Relaxed structures from a DFT study of P substituting for Sc at the Σ5 (310)[001] symmetric tilt grain boundary in L12 Al3Sc

They can include metastable forms and reference structures, such as a clean host or a free molecule. Learned potentials proposed many of the starting structures, and made any amorphous part.

A periodic cell (Al132PSc43), relaxed in r2SCAN with the first 24 atoms held:
176
Lattice="8.1732 0 0 4.0866 12.923 0 0 0 29.1493" pbc="T T T"
Al 3.065 8.679 0.652
Al 7.152 8.679 0.652
Al 3.065 2.18 0.864
Al 7.152 2.18 0.864
Al 1.022 0.281 1.239
Al 5.108 0.281 1.239
Al 5.108 6.674 1.205
Al 9.195 6.674 1.205
Al 3.065 4.714 1.862
Al 7.152 4.714 1.862
Sc 7.152 11.267 1.947
Sc 11.238 11.267 1.947
Al 3.065 8.885 27.265
Al 7.152 8.885 27.265
Al 3.065 2.257 27.366
Al 7.152 2.257 27.366
Sc 5.108 10.694 28.375
Sc 9.195 10.694 28.375
Al 7.152 12.734 28.604
Al 11.238 12.734 28.604
Sc 5.108 3.984 28.725
Sc 9.195 3.984 28.725
Al 3.065 6.12 28.768
Al 7.152 6.12 28.768
Al 5.108 9.315 2.43
Al 9.195 9.315 2.43
Al 1.022 2.921 2.501
Al 5.109 2.923 2.501
Sc 3.064 7.364 3.214
Sc 7.152 7.364 3.214
Al 3.065 0.924 3.252
Al 7.152 0.924 3.252
Al 5.108 5.436 3.844
Al 9.195 5.435 3.844
Al 5.107 11.914 3.847
Al 9.194 11.914 3.848
Sc 3.065 3.525 4.53
Sc 7.152 3.525 4.53
Al 7.15 9.957 4.485
Al 11.237 9.957 4.486
Al 1.022 1.572 5.145
Al 5.108 1.572 5.146
Al 5.108 8.024 5.141
Al 9.194 8.026 5.14
Al 3.064 6.092 5.805
Al 7.15 6.092 5.804
Sc 7.15 12.553 5.784
Sc 11.236 12.553 5.783
Al 5.107 10.609 6.431
Al 9.194 10.608 6.431
Al 5.107 4.162 6.458
Al 9.194 4.158 6.459
Al 3.062 2.213 7.1
Al 7.152 2.213 7.099
Sc 3.063 8.669 7.099
Sc 7.15 8.669 7.1
Al 1.019 0.281 7.725
Al 5.106 0.28 7.726
Al 5.106 6.736 7.731
Al 9.193 6.735 7.731
Sc 3.064 4.799 8.402
Sc 7.147 4.8 8.402
Al 7.15 11.258 8.363
Al 11.234 11.258 8.363
Al 5.106 9.309 9.036
Al 9.192 9.309 9.037
Al 1.019 2.859 9.053
Al 5.105 2.857 9.05
Sc 3.062 0.904 9.666
Sc 7.148 0.904 9.666
Al 3.063 7.377 9.729
Al 7.148 7.377 9.729
Al 5.104 5.485 10.342
Al 9.191 5.489 10.328
Al 5.105 11.915 10.298
Al 9.192 11.915 10.299
Sc 7.149 9.977 10.906
Sc 11.235 9.977 10.905
Al 3.064 3.451 10.985
Al 7.146 3.451 10.986
Al 1.019 1.526 11.64
Al 5.107 1.53 11.646
Al 5.105 8.085 11.747
Al 9.192 8.084 11.757
Sc 3.055 6.04 12.34
Sc 7.156 6.04 12.342
Al 7.146 12.497 12.321
Al 11.237 12.498 12.32
Al 9.192 4.05 12.611
Al 5.105 4.053 12.655
Al 5.105 10.686 12.786
Al 9.193 10.69 12.786
Sc 3.05 2.26 13.79
Sc 7.159 2.261 13.789
Al 1.017 0.218 14.043
Al 5.105 0.208 14.034
Sc 3.057 8.97 14.145
Sc 7.155 8.97 14.144
Al 9.194 6.832 14.18
Al 5.105 6.856 14.165
Al 9.191 4.334 15.135
Al 5.105 4.312 15.168
Al 5.105 10.747 15.44
Al 9.193 10.749 15.446
Al 3.066 6.288 15.77
Al 7.148 6.287 15.765
Al 7.136 12.662 15.82
Al 11.251 12.664 15.824
Al 5.109 8.231 16.431
Al 9.196 8.196 16.449
Sc 5.106 1.653 16.524
Sc 1.021 1.744 16.554
Al 3.167 3.64 16.912
Al 7.046 3.637 16.905
Al 7.146 9.996 17.076
Al 11.241 9.997 17.077
P 9.19 4.498 17.59
Sc 5.108 5.597 17.79
Al 5.108 12.016 17.815
Al 9.194 12.006 17.834
Al 3.071 1.015 18.44
Al 7.144 1.015 18.44
Al 2.994 7.421 18.392
Al 7.222 7.423 18.391
Al 5.109 3 19.074
Sc 5.106 9.393 19.107
Sc 9.195 9.405 19.107
Al 1.024 2.862 19.27
Al 3.008 4.935 19.698
Al 7.208 4.935 19.697
Al 7.153 11.345 19.721
Al 11.235 11.346 19.721
Sc 1.023 0.33 20.384
Sc 5.108 0.386 20.371
Al 5.108 6.822 20.383
Al 9.196 6.799 20.351
Al 3.078 2.328 21.033
Al 7.14 2.327 21.033
Al 3.054 8.752 21.034
Al 7.162 8.754 21.033
Sc 5.109 4.267 21.711
Al 5.109 10.695 21.687
Al 9.195 10.705 21.684
Sc 9.196 4.264 21.753
Al 3.064 6.197 22.32
Al 7.154 6.197 22.32
Al 7.157 12.64 22.315
Al 11.235 12.64 22.314
Al 1.022 1.663 22.956
Al 5.109 1.67 22.96
Sc 5.109 8.128 22.988
Sc 9.196 8.133 23.008
Al 3.073 3.626 23.635
Al 7.146 3.626 23.635
Al 7.152 10.068 23.638
Al 11.241 10.068 23.638
Al 5.109 5.564 24.328
Al 9.195 5.566 24.335
Sc 5.109 12.024 24.25
Sc 9.197 12.019 24.256
Al 3.067 1.018 24.884
Al 7.152 1.018 24.883
Al 3.069 7.454 24.942
Al 7.151 7.454 24.942
Sc 1.022 2.964 25.488
Sc 5.109 2.961 25.491
Al 5.109 9.479 25.588
Al 9.195 9.48 25.591
Al 7.152 11.399 26.228
Al 11.238 11.399 26.228
Al 3.068 4.858 26.349
Al 7.149 4.859 26.349
Al 1.022 0.443 26.898
Al 5.108 0.443 26.9
Sc 9.195 6.9 26.945
Sc 5.108 6.9 26.951

A periodic cell (Al132PSc43), relaxed in r2SCAN with the first 24 atoms held:
176
Lattice="8.1732 0 0 4.0866 12.923 0 0 0 29.1493" pbc="T T T"
Al 3.065 8.679 0.652
Al 7.152 8.679 0.652
Al 3.065 2.18 0.864
Al 7.152 2.18 0.864
Al 1.022 0.281 1.239
Al 5.108 0.281 1.239
Al 5.108 6.674 1.205
Al 9.195 6.674 1.205
Al 3.065 4.714 1.862
Al 7.152 4.714 1.862
Sc 7.152 11.267 1.947
Sc 11.238 11.267 1.947
Al 3.065 8.885 27.265
Al 7.152 8.885 27.265
Al 3.065 2.257 27.366
Al 7.152 2.257 27.366
Sc 5.108 10.694 28.375
Sc 9.195 10.694 28.375
Al 7.152 12.734 28.604
Al 11.238 12.734 28.604
Sc 5.108 3.984 28.725
Sc 9.195 3.984 28.725
Al 3.065 6.12 28.768
Al 7.152 6.12 28.768
Al 5.108 9.311 2.428
Al 9.194 9.311 2.427
Al 1.022 2.919 2.501
Al 5.109 2.919 2.5
Sc 3.065 7.356 3.211
Sc 7.152 7.354 3.214
Al 3.067 0.919 3.252
Al 7.152 0.92 3.251
Al 5.108 5.426 3.848
Al 9.195 5.426 3.848
Al 5.108 11.908 3.845
Al 9.194 11.908 3.846
Sc 3.066 3.513 4.532
Sc 7.152 3.514 4.534
Al 7.151 9.947 4.479
Al 11.238 9.948 4.482
Al 1.023 1.561 5.149
Al 5.108 1.562 5.149
Al 5.108 8.009 5.136
Al 9.196 8.009 5.135
Al 3.065 6.074 5.802
Al 7.15 6.073 5.807
Sc 7.151 12.541 5.782
Sc 11.237 12.543 5.779
Al 5.111 10.595 6.422
Al 9.192 10.596 6.422
Al 5.109 4.143 6.463
Al 9.195 4.143 6.463
Al 3.064 2.195 7.109
Al 7.152 2.197 7.106
Sc 7.151 8.648 7.084
Sc 3.064 8.654 7.085
Al 1.025 0.264 7.729
Al 5.103 0.263 7.73
Al 5.107 6.709 7.734
Al 9.195 6.71 7.735
Al 11.236 11.251 8.344
Sc 3.063 4.763 8.405
Sc 7.15 4.769 8.412
Al 7.151 11.237 8.358
Al 5.12 9.287 9.005
Al 9.18 9.287 9.005
Al 1.02 2.839 9.071
Al 5.106 2.84 9.071
Sc 3.064 0.883 9.68
Sc 7.15 0.897 9.663
Al 3.064 7.332 9.67
Al 7.15 7.339 9.724
Al 5.106 11.891 10.305
Al 9.195 11.891 10.304
Al 5.106 5.453 10.366
Al 9.192 5.451 10.366
Sc 11.237 9.942 10.832
Sc 7.149 9.944 10.924
Al 3.064 3.445 11.019
Al 7.15 3.456 11.029
Al 1.018 1.512 11.666
Al 5.111 1.512 11.667
Al 5.134 8.044 11.664
Al 9.165 8.044 11.656
Al 7.148 12.442 12.342
Al 11.238 12.518 12.262
Sc 3.062 6.104 12.357
Sc 7.153 6.061 12.449
Al 5.091 4.035 12.701
Al 9.211 4.034 12.7
Al 5.047 10.592 12.807
Al 9.251 10.59 12.804
P 3.055 8.798 13.152
Sc 3.064 2.171 13.815
Sc 7.151 2.237 13.809
Al 0.971 0.126 14.041
Al 5.157 0.121 14.042
Al 5.023 6.969 14.232
Al 9.287 6.988 14.227
Sc 7.148 9.025 14.213
Al 5.154 4.28 15.234
Al 9.151 4.284 15.232
Al 9.294 10.646 15.443
Al 5.01 10.652 15.444
Al 7.154 6.239 15.744
Al 3.062 6.183 15.817
Al 7.152 12.584 15.805
Al 11.238 12.624 15.877
Sc 1.031 1.648 16.518
Sc 5.095 1.648 16.518
Al 5.187 8.206 16.522
Al 9.118 8.205 16.526
Al 3.064 3.616 16.988
Al 7.151 3.6 17.03
Al 7.152 10.06 17.107
Al 11.236 10.047 17.181
Sc 5.109 5.568 17.81
Sc 9.193 5.567 17.812
Al 5.118 12.01 17.845
Al 9.182 12.009 17.844
Al 3.064 1.019 18.439
Al 7.151 1.02 18.434
Al 3.065 7.496 18.436
Al 7.151 7.502 18.44
Al 1.023 2.974 19.068
Al 5.106 2.976 19.068
Sc 5.105 9.42 19.149
Sc 9.195 9.419 19.15
Al 3.064 4.905 19.735
Al 7.15 4.913 19.731
Al 11.236 11.377 19.74
Al 7.15 11.37 19.757
Sc 1.02 0.392 20.381
Sc 5.109 0.392 20.382
Al 5.106 6.844 20.406
Al 9.197 6.844 20.406
Al 3.063 2.333 21.018
Al 7.15 2.332 21.02
Al 3.065 8.786 21.068
Al 7.151 8.777 21.06
Sc 5.109 4.27 21.691
Sc 9.193 4.27 21.69
Al 5.109 10.729 21.702
Al 9.194 10.73 21.702
Al 3.065 6.204 22.326
Al 7.152 6.205 22.33
Al 7.151 12.663 22.322
Al 11.238 12.665 22.322
Al 1.023 1.687 22.954
Al 5.106 1.687 22.954
Sc 5.109 8.143 23.006
Sc 9.195 8.144 23.006
Al 3.065 3.636 23.627
Al 7.151 3.635 23.625
Al 7.151 10.084 23.653
Al 11.239 10.082 23.655
Al 5.109 5.568 24.324
Al 9.193 5.568 24.324
Sc 5.108 12.037 24.26
Sc 9.195 12.037 24.26
Al 3.065 1.029 24.885
Al 7.152 1.029 24.885
Al 3.066 7.459 24.945
Al 7.153 7.46 24.944
Sc 1.021 2.969 25.492
Sc 5.108 2.969 25.492
Al 5.108 9.487 25.595
Al 9.195 9.487 25.595
Al 7.151 11.404 26.231
Al 11.238 11.404 26.231
Al 3.065 4.862 26.343
Al 7.152 4.863 26.343
Al 1.021 0.449 26.902
Al 5.108 0.449 26.902
Sc 5.109 6.901 26.945
Sc 9.194 6.902 26.945

A periodic cell (Al132PSc43), relaxed in r2SCAN with the first 24 atoms held:
176
Lattice="8.1732 0 0 4.0866 12.923 0 0 0 29.1493" pbc="T T T"
Al 3.065 8.679 0.652
Al 7.152 8.679 0.652
Al 3.065 2.18 0.864
Al 7.152 2.18 0.864
Al 1.022 0.281 1.239
Al 5.108 0.281 1.239
Al 5.108 6.674 1.205
Al 9.195 6.674 1.205
Al 3.065 4.714 1.862
Al 7.152 4.714 1.862
Sc 7.152 11.267 1.947
Sc 11.238 11.267 1.947
Al 3.065 8.885 27.265
Al 7.152 8.885 27.265
Al 3.065 2.257 27.366
Al 7.152 2.257 27.366
Sc 5.108 10.694 28.375
Sc 9.195 10.694 28.375
Al 7.152 12.734 28.604
Al 11.238 12.734 28.604
Sc 5.108 3.984 28.725
Sc 9.195 3.984 28.725
Al 3.065 6.12 28.768
Al 7.152 6.12 28.768
Al 5.108 9.31 2.427
Al 9.194 9.31 2.427
Al 1.022 2.92 2.499
Al 5.109 2.92 2.499
Al 3.067 0.921 3.25
Al 7.151 0.921 3.248
Sc 3.065 7.355 3.21
Sc 7.151 7.354 3.212
Al 5.107 5.426 3.848
Al 9.194 5.426 3.848
Al 5.108 11.908 3.842
Al 9.194 11.909 3.842
Sc 3.065 3.515 4.533
Sc 7.152 3.515 4.533
Al 7.15 9.947 4.476
Al 11.238 9.947 4.479
Al 1.022 1.564 5.144
Al 5.108 1.564 5.146
Al 5.107 8.009 5.133
Al 9.195 8.008 5.132
Al 3.063 6.074 5.805
Al 7.149 6.072 5.805
Sc 7.151 12.544 5.774
Sc 11.237 12.546 5.772
Al 5.111 10.597 6.417
Al 9.192 10.596 6.41
Al 5.108 4.144 6.464
Al 9.194 4.144 6.466
Al 3.063 2.199 7.108
Al 7.151 2.2 7.105
Sc 7.15 8.648 7.076
Sc 3.063 8.652 7.083
Al 1.025 0.274 7.717
Al 5.104 0.268 7.723
Al 5.106 6.708 7.734
Al 9.192 6.709 7.738
Al 7.155 11.243 8.339
Al 11.234 11.255 8.33
Sc 3.062 4.766 8.412
Sc 7.148 4.767 8.412
Al 5.119 9.282 8.994
Al 9.182 9.292 8.986
Al 1.021 2.841 9.079
Al 5.106 2.843 9.073
Sc 3.067 0.886 9.675
Sc 7.15 0.9 9.661
Al 3.062 7.333 9.683
Al 7.141 7.334 9.717
Al 5.105 11.899 10.245
Al 9.199 11.896 10.296
Al 9.186 5.444 10.371
Al 5.104 5.452 10.377
Sc 11.231 9.949 10.815
Sc 7.162 9.95 10.885
Al 3.068 3.441 11.029
Al 7.148 3.451 11.034
Al 9.12 8.034 11.633
Al 1.025 1.483 11.689
Al 5.118 1.515 11.671
Al 5.144 8.06 11.679
Al 7.169 12.463 12.329
Al 11.245 12.502 12.265
Sc 3.052 6.109 12.382
Sc 7.15 6.058 12.459
Al 5.093 4.035 12.71
Al 9.209 4.016 12.698
Al 5.146 10.674 12.676
Al 9.229 10.587 12.801
P 3.006 8.766 13.109
Sc 3.065 2.17 13.829
Sc 7.167 2.205 13.814
Al 0.995 0.039 14.095
Al 5.158 0.114 14.054
Al 9.264 7.024 14.228
Sc 7.091 9.053 14.217
Al 5.038 6.936 14.27
Al 4.111 9.937 14.899
Al 5.157 4.255 15.243
Al 9.142 4.287 15.227
Al 9.24 10.659 15.464
Al 3.041 6.175 15.814
Al 7.155 6.246 15.761
Al 7.155 12.578 15.846
Al 11.262 12.574 15.878
Sc 1.026 1.631 16.513
Sc 5.113 1.636 16.521
Al 9.094 8.212 16.545
Al 5.209 8.233 16.57
Al 3.064 3.604 16.983
Al 7.153 3.593 17.035
Al 7.108 10.081 17.114
Al 11.237 10.05 17.262
Sc 5.106 5.576 17.803
Sc 9.189 5.564 17.814
Al 5.112 11.956 17.766
Al 9.193 12.002 17.851
Al 3.063 1.014 18.433
Al 7.161 1.015 18.439
Al 3.064 7.499 18.445
Al 7.156 7.5 18.47
Al 1.029 2.968 19.064
Al 5.103 2.972 19.064
Sc 5.113 9.415 19.184
Sc 9.188 9.419 19.159
Al 3.065 4.902 19.733
Al 7.148 4.909 19.733
Al 7.148 11.368 19.75
Al 11.245 11.374 19.772
Sc 1.024 0.385 20.376
Sc 5.111 0.388 20.383
Al 5.104 6.836 20.413
Al 9.197 6.841 20.413
Al 3.064 2.328 21.016
Al 7.153 2.329 21.015
Al 3.058 8.781 21.076
Al 7.157 8.774 21.075
Sc 5.109 4.265 21.691
Sc 9.195 4.266 21.69
Al 5.115 10.731 21.712
Al 9.192 10.728 21.71
Al 3.065 6.2 22.331
Al 7.154 6.2 22.334
Al 7.153 12.661 22.323
Al 11.24 12.662 22.325
Al 1.023 1.682 22.951
Al 5.109 1.683 22.953
Sc 5.109 8.142 23.009
Sc 9.196 8.14 23.014
Al 3.065 3.633 23.627
Al 7.153 3.632 23.626
Al 7.154 10.082 23.662
Al 11.238 10.082 23.66
Al 5.111 5.565 24.326
Al 9.194 5.565 24.327
Sc 5.11 12.036 24.265
Sc 9.196 12.037 24.265
Al 3.066 1.028 24.886
Al 7.153 1.027 24.887
Al 3.066 7.457 24.948
Al 7.153 7.457 24.948
Sc 1.022 2.966 25.491
Sc 5.109 2.966 25.491
Al 5.108 9.486 25.598
Al 9.196 9.486 25.598
Al 7.152 11.404 26.234
Al 11.238 11.403 26.233
Al 3.066 4.861 26.344
Al 7.153 4.861 26.344
Al 1.022 0.449 26.904
Al 5.108 0.449 26.904
Sc 5.108 6.899 26.947
Sc 9.195 6.901 26.947

A slab (Al132PSc43), relaxed in r2SCAN with the first 24 atoms held:
176
Lattice="8.1732 0 0 4.0866 12.923 0 0 0 42.1" pbc="T T F"
Al 3.065 2.261 19.645
Al 7.152 2.261 19.645
Al 3.065 8.894 19.55
Al 7.152 8.894 19.55
Sc 5.108 10.706 20.662
Sc 9.195 10.706 20.662
Al 7.152 12.741 20.888
Al 11.238 12.741 20.888
Sc 5.108 3.992 20.997
Sc 9.195 3.992 20.997
Al 3.065 6.126 21.046
Al 7.152 6.126 21.046
Al 3.065 8.679 22.084
Al 7.152 8.679 22.084
Al 3.065 2.187 22.296
Al 7.152 2.187 22.296
Al 5.108 6.667 22.637
Al 9.195 6.667 22.637
Al 1.022 0.276 22.675
Al 5.108 0.276 22.675
Al 3.065 4.716 23.289
Al 7.152 4.716 23.289
Sc 7.152 11.261 23.374
Sc 11.238 11.261 23.374
Al 9.161 6.792 6.535
Al 5.114 6.868 6.502
Sc 3.024 9.017 6.655
Sc 7.184 9.036 6.67
P 7.017 2.859 7.105
Al 8.952 4.298 7.508
Al 5.191 4.41 7.498
Al 5.105 10.822 7.59
Al 9.222 10.93 7.563
Al 7.125 12.524 8.039
Al 11.314 12.521 8.071
Al 3.072 6.417 8.176
Al 7.129 6.386 8.224
Sc 5.191 1.643 8.565
Al 5.101 8.297 8.808
Al 9.181 8.286 8.806
Al 3.018 3.593 9.11
Al 7.146 3.66 9.428
Al 11.221 10.043 9.431
Al 7.167 10.074 9.432
Al 5.123 12.027 10.044
Sc 5.07 5.636 10.148
Sc 9.214 5.602 10.101
Al 9.195 11.996 10.063
Al 3.031 1.042 10.517
Al 7.206 1.008 10.589
Al 3.053 7.538 10.78
Al 7.153 7.532 10.762
Al 1.033 2.945 11.236
Al 5.098 2.954 11.252
Sc 5.11 9.428 11.487
Sc 9.191 9.432 11.495
Al 3.051 4.887 11.996
Al 7.157 4.928 12.027
Al 7.152 11.388 11.984
Al 11.245 11.392 11.993
Sc 1.034 0.382 12.608
Sc 5.105 0.385 12.61
Al 9.199 6.841 12.71
Al 5.101 6.85 12.72
Al 3.058 2.319 13.25
Al 7.162 2.323 13.232
Al 3.063 8.792 13.378
Al 7.15 8.794 13.379
Sc 5.105 4.244 13.931
Sc 9.197 4.258 13.964
Al 5.111 10.743 13.979
Al 9.196 10.744 13.984
Al 3.067 6.198 14.613
Al 7.15 6.199 14.619
Al 7.156 12.674 14.571
Al 11.239 12.679 14.571
Al 1.023 1.685 15.202
Al 5.111 1.684 15.206
Sc 5.108 8.15 15.3
Sc 9.196 8.145 15.301
Al 3.069 3.627 15.888
Al 7.149 3.622 15.884
Al 7.154 10.091 15.936
Al 11.238 10.092 15.936
Sc 5.11 12.047 16.53
Sc 9.196 12.046 16.532
Al 5.109 5.561 16.597
Al 9.195 5.563 16.602
Al 3.066 1.035 17.147
Al 7.15 1.034 17.148
Al 3.065 7.459 17.229
Al 7.152 7.459 17.23
Sc 1.022 2.966 17.758
Sc 5.109 2.966 17.764
Al 5.109 9.497 17.88
Al 9.195 9.496 17.881
Al 7.153 11.414 18.508
Al 11.24 11.414 18.508
Al 3.064 4.863 18.621
Al 7.153 4.862 18.621
Al 1.023 0.454 19.176
Al 5.109 0.455 19.177
Sc 5.109 6.906 19.223
Sc 9.195 6.905 19.221
Al 1.021 2.923 23.929
Al 5.107 2.923 23.929
Al 5.109 9.308 23.863
Al 9.196 9.307 23.863
Sc 3.065 7.353 24.644
Sc 7.152 7.353 24.644
Al 3.065 0.915 24.686
Al 7.151 0.915 24.686
Al 5.108 5.429 25.287
Al 9.194 5.429 25.287
Al 5.109 11.903 25.281
Al 9.196 11.903 25.281
Al 7.152 9.945 25.919
Al 11.239 9.945 25.919
Sc 3.063 3.515 25.958
Sc 7.15 3.515 25.958
Al 1.02 1.564 26.586
Al 5.107 1.564 26.587
Al 5.109 8.012 26.575
Al 9.195 8.012 26.575
Al 3.064 6.079 27.248
Al 7.15 6.079 27.248
Sc 7.152 12.541 27.221
Sc 11.239 12.541 27.221
Al 5.107 4.146 27.903
Al 9.194 4.146 27.903
Al 5.108 10.597 27.869
Al 9.194 10.597 27.869
Al 3.064 2.208 28.544
Al 7.15 2.208 28.544
Sc 3.065 8.654 28.532
Sc 7.151 8.654 28.533
Al 1.022 0.276 29.169
Al 5.109 0.276 29.169
Al 5.108 6.726 29.18
Al 9.194 6.726 29.18
Al 7.152 11.25 29.812
Al 11.239 11.25 29.812
Sc 3.064 4.79 29.866
Sc 7.151 4.79 29.866
Al 1.022 2.849 30.499
Al 5.109 2.849 30.499
Al 5.108 9.301 30.469
Al 9.194 9.301 30.469
Sc 3.065 0.907 31.114
Sc 7.152 0.907 31.114
Al 3.064 7.376 31.181
Al 7.151 7.376 31.181
Al 5.109 11.906 31.743
Al 9.195 11.906 31.743
Al 5.108 5.421 31.834
Al 9.195 5.421 31.834
Sc 7.152 9.973 32.369
Sc 11.239 9.973 32.369
Al 3.064 3.471 32.478
Al 7.151 3.471 32.478
Al 1.022 1.52 33.117
Al 5.108 1.52 33.117
Al 5.107 8.034 33.09
Al 9.194 8.034 33.09
Sc 3.064 6.075 33.779
Sc 7.151 6.075 33.779
Al 7.152 12.476 33.857
Al 11.238 12.476 33.856
Al 5.108 4.101 34.297
Al 9.194 4.101 34.297
Al 5.11 10.724 34.255
Al 9.197 10.725 34.255
Sc 3.064 2.187 35.084
Sc 7.151 2.187 35.085
Al 1.02 0.212 35.593
Al 5.106 0.212 35.593

A slab (Al132PSc43), relaxed in r2SCAN with the first 24 atoms held:
176
Lattice="8.1732 0 0 4.0866 12.923 0 0 0 42.1" pbc="T T F"
Al 3.065 2.261 19.645
Al 7.152 2.261 19.645
Al 3.065 8.894 19.55
Al 7.152 8.894 19.55
Sc 5.108 10.706 20.662
Sc 9.195 10.706 20.662
Al 7.152 12.741 20.888
Al 11.238 12.741 20.888
Sc 5.108 3.992 20.997
Sc 9.195 3.992 20.997
Al 3.065 6.126 21.046
Al 7.152 6.126 21.046
Al 3.065 8.679 22.084
Al 7.152 8.679 22.084
Al 3.065 2.187 22.296
Al 7.152 2.187 22.296
Al 5.108 6.667 22.637
Al 9.195 6.667 22.637
Al 1.022 0.276 22.675
Al 5.108 0.276 22.675
Al 3.065 4.716 23.289
Al 7.152 4.716 23.289
Sc 7.152 11.261 23.374
Sc 11.238 11.261 23.374
P 9.554 8.921 6.24
Al 9.159 6.59 6.524
Al 5.089 6.684 6.508
Sc 7.035 8.961 6.626
Al 9.174 4.227 7.479
Al 5.139 4.257 7.501
Al 4.989 10.761 7.645
Al 9.225 10.844 7.639
Al 7.122 12.425 8.028
Al 11.227 12.534 8.139
Al 3.083 6.191 8.191
Al 7.125 6.253 8.191
Sc 1.052 1.612 8.63
Sc 5.082 1.612 8.622
Al 9.172 8.223 8.714
Al 5.098 8.206 8.757
Al 3.067 3.627 9.306
Al 7.158 3.61 9.319
Al 7.142 10.018 9.395
Al 11.235 10.111 9.466
Sc 5.115 5.599 10.148
Sc 9.198 5.625 10.129
Al 5.123 12.002 10.081
Al 9.174 12.02 10.101
Al 3.072 1.033 10.644
Al 7.145 1.008 10.626
Al 3.08 7.519 10.702
Al 7.14 7.512 10.744
Al 1.022 2.975 11.291
Al 5.116 2.965 11.306
Sc 5.113 9.422 11.439
Sc 9.196 9.416 11.407
Al 3.066 4.892 12.017
Al 7.158 4.888 12.017
Al 7.158 11.371 12.016
Al 11.234 11.383 11.992
Sc 1.026 0.391 12.607
Sc 5.109 0.398 12.638
Al 5.117 6.846 12.701
Al 9.192 6.849 12.688
Al 3.064 2.334 13.266
Al 7.157 2.332 13.272
Al 3.064 8.794 13.343
Al 7.152 8.789 13.35
Sc 5.111 4.261 13.971
Sc 9.198 4.266 13.968
Al 5.107 10.734 13.97
Al 9.2 10.731 13.964
Al 3.068 6.199 14.624
Al 7.152 6.201 14.623
Al 7.151 12.669 14.579
Al 11.242 12.671 14.578
Al 1.027 1.688 15.213
Al 5.107 1.687 15.221
Sc 5.107 8.144 15.288
Sc 9.198 8.143 15.282
Al 3.066 3.634 15.905
Al 7.153 3.634 15.904
Al 7.153 10.088 15.922
Al 11.24 10.087 15.925
Sc 5.109 12.041 16.528
Sc 9.197 12.041 16.528
Al 5.11 5.57 16.61
Al 9.196 5.57 16.606
Al 3.065 1.033 17.154
Al 7.152 1.033 17.154
Al 3.066 7.461 17.227
Al 7.152 7.462 17.225
Sc 1.023 2.969 17.768
Sc 5.109 2.968 17.768
Al 5.109 9.494 17.875
Al 9.195 9.493 17.873
Al 7.153 11.412 18.506
Al 11.24 11.412 18.506
Al 3.067 4.866 18.624
Al 7.152 4.867 18.62
Al 1.022 0.453 19.178
Al 5.109 0.454 19.178
Sc 5.109 6.912 19.228
Sc 9.195 6.909 19.226
Al 1.021 2.923 23.93
Al 5.107 2.923 23.929
Al 5.109 9.308 23.864
Al 9.195 9.308 23.863
Sc 3.065 7.353 24.644
Sc 7.151 7.353 24.644
Al 3.064 0.915 24.686
Al 7.151 0.915 24.686
Al 5.108 5.429 25.287
Al 9.194 5.429 25.287
Al 5.109 11.904 25.281
Al 9.196 11.904 25.281
Al 7.152 9.945 25.919
Al 11.238 9.945 25.919
Sc 3.063 3.516 25.958
Sc 7.15 3.515 25.958
Al 1.021 1.564 26.587
Al 5.107 1.564 26.587
Al 5.108 8.012 26.576
Al 9.195 8.012 26.576
Al 3.063 6.079 27.248
Al 7.15 6.079 27.248
Sc 7.152 12.54 27.221
Sc 11.238 12.541 27.222
Al 5.107 4.146 27.904
Al 9.193 4.146 27.904
Al 5.108 10.597 27.869
Al 9.194 10.597 27.869
Al 3.064 2.207 28.544
Al 7.151 2.207 28.545
Sc 3.065 8.654 28.533
Sc 7.151 8.654 28.533
Al 1.022 0.276 29.169
Al 5.109 0.276 29.17
Al 5.108 6.726 29.181
Al 9.194 6.726 29.18
Al 7.152 11.249 29.813
Al 11.239 11.249 29.813
Sc 3.064 4.79 29.867
Sc 7.151 4.79 29.867
Al 1.022 2.849 30.499
Al 5.109 2.849 30.499
Al 5.108 9.301 30.47
Al 9.194 9.3 30.47
Sc 3.065 0.907 31.115
Sc 7.152 0.907 31.115
Al 3.064 7.375 31.182
Al 7.151 7.376 31.182
Al 5.109 11.906 31.744
Al 9.195 11.906 31.744
Al 5.108 5.421 31.834
Al 9.195 5.421 31.834
Sc 7.152 9.973 32.369
Sc 11.239 9.973 32.37
Al 3.064 3.471 32.478
Al 7.151 3.471 32.478
Al 1.022 1.519 33.117
Al 5.108 1.52 33.117
Al 5.107 8.034 33.09
Al 9.194 8.034 33.09
Sc 3.064 6.075 33.779
Sc 7.151 6.075 33.779
Al 7.152 12.476 33.857
Al 11.238 12.476 33.857
Al 5.108 4.101 34.297
Al 9.194 4.101 34.297
Al 5.11 10.724 34.255
Al 9.197 10.724 34.255
Sc 3.064 2.187 35.085
Sc 7.151 2.187 35.085
Al 1.02 0.212 35.593
Al 5.106 0.212 35.593
